Relaxed structures from a DFT study of one Pb atom on free-standing graphene with a four-atom hole (one C and its three neighbours)

They can include metastable forms and reference structures, such as a clean host or a free molecule. Learned potentials proposed many of the starting structures, and made any amorphous part.

A slab (C68Pb), relaxed in r2SCAN+rVV10:
69
Lattice="14.7285 0 0 -7.3642 12.7552 0 0 0 14" pbc="T T F"
C 2.126 1.162 5.9
C 12.601 1.161 5.901
C 4.807 1.375 5.902
C 7.363 1.403 5.904
C 9.918 1.375 5.903
C 3.499 1.998 5.902
C 11.226 1.998 5.903
C -0.87 2.054 5.924
C 0.868 2.054 5.924
C 6.091 2.097 5.903
C 8.634 2.097 5.903
C -1.175 3.5 5.912
C 1.172 3.5 5.913
C 3.61 3.454 5.896
C 6.117 3.519 5.9
C 8.608 3.518 5.899
C 11.115 3.454 5.895
C -2.424 4.205 5.897
C 2.421 4.205 5.9
C 4.872 4.208 5.896
C 7.363 4.24 5.899
C 9.854 4.209 5.894
C -0.001 4.287 5.929
C -2.452 5.644 5.889
C 2.449 5.644 5.891
C -0.001 5.695 5.895
C 4.907 5.661 5.893
C 7.363 5.684 5.896
C 9.819 5.661 5.892
C -1.232 6.376 5.883
C 1.229 6.375 5.885
C 3.682 6.374 5.889
C 6.145 6.418 5.895
C 8.58 6.418 5.894
C 11.044 6.374 5.887
C -3.7 7.811 5.884
C -1.233 7.79 5.878
C 1.23 7.79 5.879
C 3.697 7.811 5.886
C 6.166 7.893 5.894
C 8.56 7.893 5.893
C -2.459 8.493 5.881
C -0.002 8.495 5.88
C 2.456 8.494 5.882
C -4.929 8.565 5.889
C 4.926 8.565 5.891
C 7.363 8.712 5.895
C -2.447 9.905 5.886
C -0.002 9.915 5.886
C 2.444 9.905 5.887
C -4.921 9.996 5.891
C 4.918 9.996 5.892
C 7.363 10.352 5.895
C -3.654 10.602 5.891
C -1.226 10.622 5.89
C 1.223 10.622 5.891
C 3.65 10.603 5.892
C -5.996 10.961 5.895
C 5.993 10.962 5.895
C -3.744 11.996 5.895
C -1.249 12.035 5.898
C 1.245 12.035 5.899
C 3.74 11.996 5.896
C -5.126 12.449 5.895
C 5.124 12.449 5.896
C -2.519 12.723 5.899
C -0.002 12.74 5.902
C 2.516 12.723 5.9
Pb -0.003 2.784 8.122

A slab (C68Pb), relaxed in r2SCAN+rVV10:
69
Lattice="14.7285 0 0 -7.3642 12.7552 0 0 0 14" pbc="T T F"
C 2.135 1.232 6.153
C 12.594 1.232 6.152
C 4.813 1.39 6.207
C 7.363 1.413 6.218
C 9.914 1.389 6.207
C 3.509 2.027 6.183
C 11.216 2.027 6.183
C -0.906 2.089 6.191
C 0.905 2.09 6.192
C 6.092 2.109 6.201
C 8.634 2.109 6.2
C -1.165 3.508 6.246
C 1.163 3.508 6.246
C 3.61 3.474 6.2
C 6.116 3.532 6.185
C 8.611 3.531 6.184
C 11.117 3.474 6.2
C -2.411 4.21 6.238
C 2.409 4.211 6.237
C 4.872 4.222 6.194
C 9.854 4.222 6.193
C 7.363 4.252 6.18
C 4.905 5.671 6.207
C 7.363 5.692 6.18
C 9.821 5.671 6.206
C -3.681 6.379 6.24
C 3.678 6.379 6.239
C 6.143 6.424 6.192
C 8.583 6.424 6.191
C 6.16 7.892 6.199
C 8.566 7.892 6.198
C -4.924 8.563 6.24
C 4.922 8.563 6.242
C 7.363 8.702 6.179
C 7.364 10.289 6.15
C -6.009 10.926 6.191
C 6.005 10.927 6.195
C -5.103 12.495 6.194
C 5.102 12.493 6.195
C -0.001 4.283 6.259
C -2.446 5.65 6.258
C -0.001 5.684 6.278
C 2.444 5.65 6.255
C -1.231 6.379 6.283
C 1.228 6.379 6.281
C -3.694 7.813 6.26
C -1.231 7.794 6.297
C 1.228 7.794 6.295
C 3.692 7.813 6.259
C -2.456 8.501 6.288
C -0.002 8.504 6.304
C 2.453 8.501 6.288
C -2.443 9.913 6.289
C -0.001 9.923 6.304
C 2.44 9.913 6.291
C -4.909 9.993 6.251
C 4.907 9.993 6.254
C -3.656 10.614 6.27
C -1.227 10.631 6.295
C 1.224 10.631 6.296
C 3.653 10.614 6.272
C -3.745 12.01 6.256
C -1.25 12.048 6.271
C 1.248 12.047 6.272
C 3.742 12.009 6.259
C -2.514 12.738 6.25
C 2.512 12.737 6.252
C -0.001 12.753 6.254
Pb 7.35 12.75 7.85

A slab (C68Pb, net moment 1 μB), relaxed in r2SCAN+rVV10:
69
Lattice="14.7285 0 0 -7.3642 12.7552 0 0 0 14" pbc="T T F"
C 6.143 3.542 6.007
C 3.657 3.554 5.985
C 7.388 4.237 6.022
C 2.434 4.263 6.012
C 4.906 4.252 5.971
C 2.436 5.684 6.015
C 4.903 5.672 5.966
C 7.368 5.662 6.013
C 3.67 6.384 5.987
C 6.134 6.378 5.978
C 3.66 7.802 6.02
C 6.114 7.809 5.998
C 4.889 8.514 6.022
C 4.86 1.438 6.127
C 7.392 1.417 6.118
C 9.946 1.377 6.142
C 11.251 2.007 6.15
C 3.597 2.148 6.063
C 6.129 2.124 6.075
C 8.663 2.1 6.107
C 8.637 3.516 6.075
C 11.144 3.453 6.146
C 1.189 3.574 6.071
C 9.877 4.201 6.112
C 0.003 4.319 6.105
C 9.833 5.642 6.13
C -0.016 5.707 6.118
C 1.214 6.403 6.079
C 8.588 6.383 6.088
C 1.198 7.811 6.118
C 8.548 7.824 6.145
C 2.426 8.502 6.082
C 7.303 8.563 6.081
C 2.414 9.916 6.12
C 4.865 9.937 6.082
C 3.626 10.593 6.11
C 7.374 0.005 6.178
C 12.654 1.198 6.171
C 2.294 1.457 6.221
C -0.863 2.094 6.175
C 0.995 2.186 6.154
C -1.142 3.502 6.159
C -2.393 4.202 6.166
C -2.444 5.646 6.185
C -1.25 6.401 6.182
C 11.047 6.364 6.189
C -1.265 7.819 6.232
C -0.035 8.523 6.201
C -0.04 9.941 6.229
C 7.25 10.036 6.241
C 1.195 10.637 6.179
C 5.972 10.795 6.169
C 1.252 12.048 6.177
C 3.76 11.994 6.161
C -1.247 12.071 6.244
C 5.117 12.46 6.18
C 2.528 12.726 6.162
C 4.871 0.025 6.255
C -3.713 7.798 6.256
C -2.499 8.527 6.305
C 9.779 8.521 6.272
C -1.271 10.655 6.298
C -2.519 9.957 6.382
C -4.994 9.935 6.486
C -3.748 10.666 6.515
C -3.74 12.112 6.471
C 2.429 0.119 6.617
C 8.477 10.586 6.641
Pb -6.603 12.324 8.034

A slab (C68Pb, net moment 1 μB), relaxed in r2SCAN+rVV10:
69
Lattice="14.7285 0 0 -7.3642 12.7552 0 0 0 14" pbc="T T F"
Pb -6.614 12.324 5.972
C 2.421 0.124 7.382
C 8.467 10.593 7.375
C -5.004 9.941 7.53
C -3.757 10.671 7.499
C -3.749 12.117 7.533
C -2.529 9.962 7.636
C 4.862 0.03 7.746
C -2.51 8.533 7.715
C 9.768 8.528 7.744
C -1.281 10.661 7.716
C 7.364 0.011 7.825
C 12.642 1.203 7.831
C 2.286 1.463 7.774
C -0.878 2.099 7.826
C 0.989 2.192 7.842
C -1.153 3.507 7.846
C -2.404 4.208 7.841
C -2.455 5.651 7.828
C -1.261 6.406 7.834
C 11.036 6.37 7.823
C -3.723 7.804 7.761
C -1.276 7.824 7.788
C -0.045 8.528 7.818
C -0.051 9.947 7.789
C 7.239 10.043 7.772
C 1.185 10.642 7.836
C 5.96 10.803 7.841
C 3.749 11.999 7.848
C -1.257 12.076 7.762
C 1.241 12.054 7.83
C 5.106 12.463 7.826
C 2.517 12.732 7.843
C 4.851 1.444 7.866
C 7.382 1.423 7.876
C 9.935 1.382 7.856
C 11.24 2.013 7.85
C 6.119 2.131 7.916
C 8.653 2.106 7.887
C 3.589 2.154 7.928
C 8.626 3.522 7.918
C 11.134 3.458 7.855
C 1.179 3.579 7.927
C 9.866 4.207 7.887
C -0.008 4.323 7.9
C 9.822 5.649 7.875
C -0.027 5.712 7.893
C 1.203 6.408 7.931
C 8.578 6.39 7.915
C 1.188 7.817 7.897
C 8.538 7.83 7.865
C 2.415 8.508 7.932
C 7.292 8.57 7.928
C 2.403 9.921 7.895
C 4.854 9.943 7.929
C 3.615 10.599 7.902
C 6.133 3.548 7.983
C 3.647 3.561 8.005
C 7.377 4.243 7.97
C 2.424 4.269 7.984
C 4.896 4.258 8.019
C 2.426 5.689 7.987
C 4.893 5.678 8.028
C 7.358 5.669 7.983
C 3.66 6.39 8.013
C 6.124 6.385 8.02
C 3.65 7.808 7.987
C 6.104 7.815 8.006
C 4.878 8.52 7.985

A slab (C68, net moment 1 μB), relaxed in r2SCAN+rVV10:
68
Lattice="14.7285 0 0 -7.3642 12.7552 0 0 0 14" pbc="T T F"
C 2.082 1.195 6.99
C 12.638 1.197 6.99
C 4.801 1.381 6.99
C 7.363 1.405 6.99
C 9.923 1.381 6.989
C 3.495 2.009 6.986
C 11.229 2.01 6.986
C -0.875 2.072 6.992
C 0.868 2.069 6.993
C 6.088 2.099 6.983
C 8.635 2.1 6.983
C -1.166 3.482 6.999
C 1.162 3.485 6.999
C 3.604 3.455 6.985
C 6.114 3.522 6.974
C 8.61 3.522 6.973
C 11.12 3.456 6.984
C -2.409 4.193 6.994
C 2.405 4.192 6.996
C 4.87 4.21 6.978
C 7.362 4.242 6.969
C 9.854 4.211 6.976
C 0 4.271 7.006
C -2.447 5.637 7.002
C 2.444 5.637 7.004
C -0.001 5.665 7.017
C 4.905 5.661 6.98
C 7.362 5.684 6.968
C 9.82 5.661 6.978
C -1.233 6.366 7.017
C 1.231 6.366 7.018
C 3.679 6.369 6.995
C 6.144 6.417 6.973
C 8.581 6.418 6.972
C 11.047 6.369 6.993
C -3.698 7.805 7.001
C -1.232 7.781 7.025
C 1.231 7.782 7.026
C 3.695 7.805 7.003
C 6.165 7.891 6.979
C 8.56 7.891 6.978
C -2.459 8.49 7.018
C 0 8.493 7.032
C 2.458 8.49 7.02
C -4.929 8.561 6.991
C 4.927 8.561 6.993
C 7.363 8.708 6.978
C -2.449 9.907 7.019
C 0 9.916 7.031
C 2.449 9.909 7.021
C -4.921 9.991 6.996
C 4.918 9.991 6.997
C 7.361 10.339 6.985
C -3.656 10.604 7.008
C -1.227 10.624 7.025
C 1.226 10.624 7.026
C 3.656 10.604 7.009
C -5.996 10.957 6.989
C 5.997 10.953 6.99
C -3.758 12.006 7.002
C -1.253 12.04 7.013
C 1.251 12.04 7.014
C 3.757 12.008 7.003
C -5.131 12.454 6.993
C 5.124 12.462 6.993
C -2.523 12.728 7.003
C -0.001 12.743 7.007
C 2.52 12.729 7.003
